Relaxed surfaces of ZnGeHf2Si2Se (P4/nmm)

Miller indices refer to the conventional cell with roughly a = 3.7 Å, c = 17.8 Å. A slab's termination, or an adsorbate's site, needn't be the most stable one. Unless it was free, the lattice is the bulk crystal's, which may come from another functional.

A (001) slab (2 Ge, 4 Hf, 2 Se, 4 Si and 2 Zn atoms), relaxed in r2SCAN:
14
Lattice="3.6828 0 0 0 3.6828 0 0 0 30.6588" pbc="T T F"
Se 2.762 2.762 7.387
Hf 0.921 0.921 8.499
Si 2.762 0.921 10.587
Si 0.921 2.762 10.587
Hf 2.762 2.762 12.698
Ge 0.921 0.921 13.486
Zn 2.762 0.921 15.329
Zn 0.921 2.762 15.329
Ge 2.762 2.762 17.173
Hf 0.921 0.921 17.961
Si 2.762 0.921 20.072
Si 0.921 2.762 20.072
Hf 2.762 2.762 22.159
Se 0.921 0.921 23.272

A (111) slab (8 Ge, 16 Hf, 8 Se, 16 Si and 8 Zn atoms), relaxed in r2SCAN:
56
Lattice="5.2083 0 0 2.6042 17.8469 0 0 0 24.7692" pbc="T T F"
Ge 5.208 1.708 7.308
Hf 2.604 2.274 7.835
Si 3.921 12.76 8.034
Si 6.496 12.76 8.034
Se 2.604 7.422 8.234
Zn 3.935 17.509 8.224
Zn 6.481 17.509 8.224
Se 5.208 9.5 8.542
Hf 5.208 6.606 8.604
Hf 2.604 10.482 8.896
Ge 2.604 15.354 8.955
Si 1.303 4.267 9.242
Si 3.906 4.267 9.242
Hf 5.208 14.705 9.4
Ge 2.604 1.134 10.179
Hf 5.208 1.942 10.248
Si 3.898 12.411 10.442
Si 6.519 12.411 10.442
Hf 2.604 6.176 10.867
Zn 3.841 17.01 10.965
Zn 6.576 17.01 10.965
Se 5.208 7.181 11.067
Se 2.604 9.128 11.222
Hf 5.208 10.132 11.321
Si 1.294 3.882 11.78
Si 3.914 3.882 11.78
Hf 2.604 14.352 11.882
Ge 5.208 15.127 12.068
Ge 5.208 0.82 12.701
Hf 2.604 1.595 12.887
Si 3.914 12.065 12.989
Si 6.503 12.065 12.989
Hf 5.208 5.815 13.449
Se 2.604 6.819 13.547
Se 5.208 8.766 13.702
Zn 3.972 16.784 13.804
Zn 6.445 16.784 13.804
Hf 2.604 9.771 13.902
Si 1.311 3.536 14.328
Si 3.898 3.536 14.328
Hf 5.208 14.005 14.522
Ge 2.604 14.812 14.591
Hf 5.208 1.242 15.37
Si 3.906 11.68 15.527
Si 6.511 11.68 15.527
Ge 2.604 0.593 15.814
Hf 2.604 5.465 15.873
Se 5.208 6.447 16.227
Hf 5.208 9.341 16.165
Se 2.604 8.525 16.536
Zn 3.877 16.284 16.545
Zn 6.54 16.284 16.545
Si 1.287 3.187 16.736
Si 3.921 3.187 16.736
Hf 2.604 13.673 16.934
Ge 5.208 14.239 17.461

A (113) slab (10 Ge, 20 Hf, 10 Se, 20 Si and 10 Zn atoms), relaxed in r2SCAN:
70
Lattice="5.2083 0 0 2.6042 19.3071 0 0 0 26.1331" pbc="T T F"
Ge 2.604 0.169 7.569
Se 2.604 6.529 7.752
Si 1.31 3.217 7.944
Si 3.898 3.217 7.944
Hf 5.208 5.644 7.915
Zn 3.875 17.297 7.975
Zn 6.542 17.297 7.975
Hf 5.208 0.741 8.204
Ge 5.208 15.04 8.289
Se 5.208 8.449 8.633
Hf 2.604 14.238 8.593
Si 3.882 11.775 8.82
Si 6.534 11.775 8.82
Hf 2.604 9.293 9.2
Hf 2.604 4.636 9.966
Si 1.288 2.188 10.213
Si 3.921 2.188 10.213
Ge 2.604 18.243 10.163
Se 5.208 5.584 10.452
Zn 3.951 16.119 10.503
Zn 6.466 16.119 10.503
Hf 5.208 19.024 10.497
Hf 5.208 13.273 10.8
Se 2.604 7.407 11.086
Si 3.899 10.805 11.159
Si 6.518 10.805 11.159
Ge 2.604 13.956 11.16
Hf 5.208 8.322 11.479
Hf 5.208 3.571 12.307
Si 1.318 1.113 12.589
Si 3.891 1.113 12.589
Ge 5.208 17.265 12.56
Se 2.604 4.515 12.664
Hf 2.604 17.986 12.911
Zn 3.911 15.092 13.067
Zn 6.506 15.092 13.067
Hf 2.604 12.198 13.222
Se 5.208 6.362 13.469
Si 3.922 9.764 13.544
Si 6.495 9.764 13.544
Ge 5.208 12.919 13.573
Hf 2.604 7.306 13.826
Hf 2.604 2.555 14.654
Si 1.294 0.072 14.974
Si 3.914 0.072 14.974
Se 5.208 3.47 15.047
Ge 2.604 16.228 14.973
Hf 5.208 16.912 15.333
Hf 5.208 11.16 15.637
Zn 3.951 14.065 15.63
Zn 6.466 14.065 15.63
Se 2.604 5.293 15.682
Si 1.316 8.689 15.92
Si 3.892 8.689 15.92
Ge 2.604 11.942 15.97
Hf 5.208 6.241 16.168
Hf 5.208 1.584 16.933
Si 3.882 18.409 17.313
Si 6.534 18.409 17.313
Se 2.604 2.428 17.5
Hf 2.604 15.946 17.54
Ge 5.208 15.144 17.844
Hf 2.604 10.136 17.929
Hf 2.604 5.233 18.218
Si 1.294 7.66 18.19
Si 3.914 7.66 18.19
Zn 3.875 12.887 18.158
Zn 6.542 12.887 18.158
Se 5.208 4.348 18.381
Ge 5.208 10.708 18.564

A (103) slab (8 Ge, 16 Hf, 8 Se, 16 Si and 8 Zn atoms), relaxed in r2SCAN:
56
Lattice="3.6828 0 0 0 20.8279 0 0 0 27.1435" pbc="T T F"
Si 2.762 3.522 7.571
Se 2.762 7.275 7.655
Zn 2.762 18.293 7.935
Hf 2.762 0.897 8.063
Ge 2.762 15.832 8.334
Ge 0.921 19.815 8.572
Hf 0.921 5.516 8.69
Si 2.762 12.105 8.844
Si 0.921 2.703 9.018
Hf 2.762 9.482 9.465
Zn 0.921 17.296 9.467
Hf 0.921 14.118 9.793
Se 0.921 7.788 10.418
Si 0.921 11.394 10.357
Si 2.762 1.588 10.612
Se 2.762 5.201 10.741
Hf 2.762 19.644 10.863
Zn 2.762 16.342 11.012
Hf 0.921 3.372 11.729
Ge 2.762 13.816 11.768
Si 0.921 0.579 12.022
Si 2.762 10.444 12.048
Ge 0.921 17.935 12.007
Hf 2.762 7.712 12.464
Zn 0.921 15.44 12.75
Hf 0.921 12.258 13.094
Se 0.921 5.883 13.384
Si 0.921 9.524 13.575
Si 2.762 20.41 13.569
Se 2.762 3.223 13.76
Hf 2.762 17.676 14.049
Zn 2.762 14.494 14.393
Hf 0.921 1.394 14.68
Si 2.762 8.528 15.122
Ge 2.762 11.999 15.136
Si 0.921 19.49 15.096
Hf 2.762 5.734 15.415
Ge 0.921 16.118 15.376
Zn 0.921 13.592 16.132
Hf 0.921 10.29 16.28
Se 0.921 3.905 16.403
Si 0.921 7.518 16.531
Se 2.762 1.318 16.726
Si 2.762 18.54 16.787
Hf 2.762 15.816 17.351
Zn 2.762 12.638 17.676
Hf 0.921 20.452 17.679
Si 2.762 6.404 18.125
Si 0.921 17.829 18.3
Hf 2.762 3.59 18.453
Ge 2.762 10.119 18.571
Ge 0.921 14.102 18.809
Hf 0.921 8.209 19.081
Zn 0.921 11.641 19.208
Se 0.921 1.831 19.489
Si 0.921 5.584 19.573

A (112) slab (10 Ge, 20 Hf, 10 Se, 20 Si and 10 Zn atoms), relaxed in r2SCAN with the first 25 atoms held:
70
Lattice="5.2083 0 0 0 18.4081 0 0 0 27.5311" pbc="T T F"
Zn 1.302 16.198 11.809
Zn 3.906 16.198 11.809
Hf 2.604 13.299 12.311
Hf 0 4.72 12.496
Ge 0 14.068 12.538
Se 2.604 5.667 12.775
Si 1.302 10.916 12.966
Si 3.906 10.916 12.966
Si 1.302 2.335 13.149
Si 3.906 2.335 13.149
Se 0 7.583 13.34
Hf 2.604 8.53 13.619
Ge 2.604 17.591 13.577
Hf 0 18.36 13.804
Zn 1.302 15.461 14.306
Zn 3.906 15.461 14.306
Hf 0 12.562 14.809
Hf 2.604 3.983 14.993
Ge 2.604 13.331 15.036
Se 0 4.931 15.273
Si 1.302 10.179 15.463
Si 3.906 10.179 15.463
Si 1.302 1.598 15.647
Si 3.906 1.598 15.647
Se 2.604 6.846 15.838
Se 2.604 7.013 7.635
Hf 0 6.148 7.898
Si 1.32 3.753 8.249
Si 3.888 3.753 8.249
Si 1.281 12.35 8.208
Si 3.927 12.35 8.208
Ge 2.604 0.671 8.312
Se 0 9.035 8.258
Hf 2.604 9.956 8.736
Hf 0 1.34 8.851
Zn 1.271 16.98 9.051
Zn 3.937 16.98 9.051
Ge 2.604 14.779 9.532
Hf 0 14.072 9.866
Hf 2.604 5.432 10.066
Se 0 6.438 10.417
Si 1.304 11.641 10.528
Si 3.904 11.641 10.528
Si 1.288 3.041 10.638
Si 3.921 3.041 10.638
Se 2.604 8.302 10.845
Hf 0 9.237 11.112
Ge 0 18.241 11.052
Hf 2.604 0.62 11.267
Ge 0 16.857 16.042
Hf 0 7.792 16.086
Hf 2.604 17.588 16.336
Zn 1.352 14.781 16.955
Zn 3.856 14.781 16.955
Hf 2.604 11.864 17.283
Hf 0 3.323 17.41
Ge 0 12.728 17.522
Se 2.604 4.201 17.877
Si 1.29 9.439 17.974
Si 3.919 9.439 17.974
Si 1.266 0.917 18.09
Si 3.943 0.917 18.09
Hf 2.604 7.057 18.335
Se 0 6.176 18.551
Hf 0 16.903 18.614
Ge 2.604 16.079 19.004
Hf 0 11.256 19.625
Zn 1.273 13.907 19.646
Zn 3.935 13.907 19.646
Ge 2.604 11.732 20.222

A (112) slab (10 Ge, 20 Hf, 10 Se, 20 Si and 10 Zn atoms), relaxed in r2SCAN with the first 25 atoms held:
70
Lattice="5.2083 0 0 0 18.4081 0 0 0 26.9864" pbc="T T F"
Si 1.302 3.071 11.338
Si 3.906 3.071 11.338
Se 2.604 8.32 11.529
Hf 0 9.267 11.809
Ge 0 18.327 11.766
Hf 2.604 0.689 11.993
Zn 1.302 16.198 12.496
Zn 3.906 16.198 12.496
Hf 2.604 13.299 12.998
Hf 0 4.72 13.182
Ge 0 14.068 13.225
Se 2.604 5.667 13.462
Si 1.302 10.916 13.653
Si 3.906 10.916 13.653
Si 1.302 2.335 13.836
Si 3.906 2.335 13.836
Se 0 7.583 14.027
Hf 2.604 8.53 14.306
Ge 2.604 17.591 14.264
Hf 0 18.36 14.491
Zn 1.302 15.461 14.993
Zn 3.906 15.461 14.993
Hf 0 12.562 15.496
Hf 2.604 3.983 15.68
Ge 2.604 13.331 15.723
Zn 1.301 17.538 7.503
Zn 3.907 17.538 7.503
Ge 0 15.31 7.682
Hf 2.604 14.82 8.153
Se 2.604 7.026 8.308
Hf 0 6.161 8.579
Si 1.313 12.378 8.691
Si 3.895 12.378 8.691
Ge 2.604 0.85 8.892
Si 1.325 3.766 8.931
Si 3.884 3.766 8.931
Se 0 9.042 8.944
Hf 2.604 9.944 9.402
Hf 0 1.377 9.509
Zn 1.302 16.929 9.955
Zn 3.906 16.929 9.955
Hf 0 14.09 10.528
Ge 2.604 14.762 10.735
Hf 2.604 5.446 10.755
Se 0 6.45 11.097
Si 1.302 11.676 11.137
Si 3.906 11.676 11.137
Se 0 4.945 15.941
Si 1.319 10.182 16.15
Si 3.89 10.182 16.15
Si 1.29 1.589 16.345
Si 3.918 1.589 16.345
Se 2.604 6.794 16.379
Hf 0 7.79 16.722
Ge 0 16.687 16.717
Hf 2.604 17.588 16.964
Hf 2.604 11.862 17.92
Hf 0 3.359 18.073
Zn 1.316 14.589 18.06
Zn 3.893 14.589 18.06
Se 2.604 4.231 18.535
Si 1.272 9.464 18.536
Si 3.936 9.464 18.536
Ge 0 12.389 18.545
Si 1.291 0.952 18.76
Si 3.918 0.952 18.76
Hf 2.604 7.086 18.902
Se 0 6.221 19.176
Hf 0 16.96 19.255
Ge 2.604 16.354 19.582
